Relaxed structures from a DFT study of Cl on S's site beside a vacancy of S across the layer in free-standing monolayer 2H-WS2

They can include metastable forms and reference structures, such as a clean host or a free molecule. Learned potentials proposed many of the starting structures, and made any amorphous part.

A slab (ClS70W36, charge -1), relaxed in rev-vdW-DF2:
107
Lattice="19.0394 0 0 -9.5197 16.4886 0 0 0 19" pbc="T T F"
S 6.315 1.836 7.816
S 9.517 1.828 7.794
S 12.718 1.821 7.805
S 15.943 1.789 7.836
S 4.748 4.573 7.83
S 7.931 4.577 7.788
S 11.122 4.571 7.781
S 14.321 4.553 7.807
S -3.143 7.285 7.798
S 0.01 7.264 7.836
S 3.161 7.299 7.815
S 6.344 7.327 7.788
S 9.526 7.331 7.774
S 12.711 7.32 7.778
S -4.757 10.078 7.784
S -1.584 10.057 7.798
S 1.581 10.055 7.803
S 4.755 10.076 7.792
S 7.933 10.093 7.78
S 11.109 10.095 7.777
S -3.189 12.837 7.798
S -0.009 12.82 7.799
S 3.169 12.823 7.803
S -6.368 12.873 7.798
S 6.349 12.852 7.804
S 9.517 12.874 7.805
S -4.811 15.614 7.837
S -1.609 15.579 7.804
S 1.584 15.57 7.804
S 4.765 15.576 7.826
S 7.933 15.661 7.835
S 3.075 1.873 7.889
S -1.513 4.419 7.897
S 1.575 4.473 7.891
S -8.034 15.72 7.896
W 11.116 8.249 9.344
W 6.333 0.006 9.392
W 3.156 0.058 9.448
W 7.932 2.749 9.369
W 11.114 2.743 9.363
W 14.298 2.729 9.396
W 4.759 2.758 9.423
W -3.147 5.463 9.394
W 0.041 5.451 9.446
W 3.182 5.491 9.423
W 6.357 5.502 9.374
W 9.531 5.497 9.351
W 12.709 5.487 9.357
W -4.745 8.234 9.355
W -1.58 8.224 9.38
W 1.585 8.23 9.391
W 4.761 8.243 9.368
W 7.94 8.253 9.35
W -6.348 11.011 9.354
W -3.176 10.991 9.363
W -0.004 10.984 9.372
W 3.168 10.986 9.371
W 6.347 11.001 9.361
W 9.52 11.01 9.355
W -1.597 13.741 9.373
W 1.578 13.735 9.375
W 4.751 13.738 9.387
W -7.949 13.781 9.393
W -4.774 13.757 9.381
W 7.926 13.765 9.394
W -0.009 16.487 9.372
W 3.167 16.482 9.388
W 6.324 16.476 9.442
W 18.886 0.132 9.472
W 17.485 2.553 9.477
W 1.584 2.743 9.557
S 9.524 1.836 10.939
S 7.953 4.588 10.937
S 11.115 4.583 10.929
S 14.284 4.578 10.948
S -3.171 7.313 10.947
S 6.363 7.341 10.936
S 9.532 7.335 10.919
S 12.699 7.328 10.921
S -4.766 10.073 10.926
S -1.595 10.07 10.943
S 4.765 10.078 10.938
S 7.94 10.083 10.927
S 11.109 10.082 10.92
S -6.359 12.835 10.947
S -3.183 12.821 10.943
S -0.011 12.818 10.946
S 9.52 12.829 10.946
S 6.368 1.839 10.968
S 12.685 1.833 10.954
S 15.836 1.824 11.031
S -1.588 4.518 10.983
S 1.63 4.614 11.049
S 4.795 4.601 10.979
S -0.001 7.322 10.977
S 3.19 7.343 10.967
S 1.582 10.074 10.951
S 3.16 12.812 10.951
S 6.344 12.817 10.953
S 4.721 15.55 10.99
S -7.991 15.603 10.981
S -4.765 15.574 10.98
S -1.591 15.57 10.953
S 1.57 15.567 10.952
S 7.913 15.551 11.028
S 3.225 1.853 11.052
Cl 0.03 1.851 11.226

A slab (ClS70W36, charge -2, net moment 1 μB), relaxed in rev-vdW-DF2:
107
Lattice="19.0394 0 0 -9.5197 16.4886 0 0 0 19" pbc="T T F"
S 3.096 1.803 7.832
S 6.319 1.819 7.809
S 9.521 1.828 7.795
S 12.724 1.833 7.819
S 4.715 4.554 7.814
S 7.917 4.573 7.785
S 11.11 4.577 7.79
S 14.294 4.572 7.833
S -3.159 7.301 7.819
S -0.007 7.264 7.842
S 3.143 7.288 7.806
S 6.329 7.321 7.783
S 9.514 7.332 7.778
S 12.698 7.327 7.79
S -4.755 10.078 7.796
S -1.581 10.056 7.806
S 1.584 10.058 7.801
S 4.755 10.079 7.791
S 7.93 10.095 7.783
S 11.104 10.094 7.786
S -3.169 12.823 7.801
S 0.006 12.821 7.804
S 3.188 12.836 7.801
S -6.35 12.855 7.81
S 6.366 12.87 7.806
S 9.521 12.877 7.814
S -4.781 15.585 7.84
S -1.584 15.569 7.802
S 1.607 15.577 7.806
S 4.812 15.611 7.843
S -7.947 15.656 7.835
S 15.961 1.869 7.885
S 1.516 4.427 7.902
S -1.572 4.48 7.885
S 8.029 15.709 7.901
W 7.923 8.25 9.349
W 3.164 0.008 9.446
W 12.705 0.001 9.394
W 4.736 2.728 9.399
W 7.927 2.744 9.364
W 11.106 2.75 9.37
W 14.286 2.753 9.423
W 3.148 5.465 9.401
W 6.328 5.49 9.361
W 9.514 5.496 9.353
W 12.683 5.502 9.375
W 15.865 5.488 9.423
W -1.581 8.233 9.394
W 1.579 8.228 9.385
W 4.748 8.235 9.36
W 11.104 8.249 9.353
W 14.278 8.244 9.37
W -6.346 11.001 9.364
W -3.167 10.99 9.373
W 0.005 10.983 9.375
W 3.171 10.994 9.367
W 6.348 11.007 9.36
W 9.516 11.012 9.361
W -4.743 13.735 9.389
W -1.582 13.738 9.377
W 1.597 13.74 9.375
W -7.928 13.772 9.399
W 4.769 13.754 9.385
W 7.946 13.778 9.401
W -3.161 16.477 9.389
W 0.005 16.485 9.373
W 0.14 0.113 9.482
W 15.887 0.06 9.451
W 1.563 2.567 9.482
W -0.043 5.449 9.451
W 17.44 2.755 9.554
S 9.516 1.835 10.939
S 7.925 4.583 10.929
S 11.089 4.586 10.937
S 6.342 7.328 10.926
S 9.509 7.334 10.921
S 12.679 7.34 10.937
S -4.765 10.079 10.939
S 1.593 10.072 10.947
S 4.763 10.074 10.93
S 7.931 10.08 10.926
S 11.099 10.082 10.929
S 0.008 12.82 10.946
S 3.18 12.821 10.947
S 3.206 1.83 11.041
S 6.353 1.831 10.953
S 12.673 1.837 10.966
S 1.588 4.523 10.99
S 4.755 4.577 10.951
S 14.247 4.599 10.977
S -3.188 7.343 10.966
S 0.001 7.322 10.98
S 3.17 7.316 10.953
S -1.584 10.075 10.953
S -6.343 12.82 10.953
S -3.159 12.813 10.955
S 6.355 12.833 10.953
S 9.52 12.83 10.951
S -7.916 15.547 11.039
S -4.734 15.558 10.979
S -1.57 15.566 10.955
S 1.589 15.57 10.953
S 4.766 15.575 10.979
S 7.982 15.599 10.99
S 15.813 1.85 11.058
S -1.629 4.618 11.058
Cl -0.039 1.854 11.222
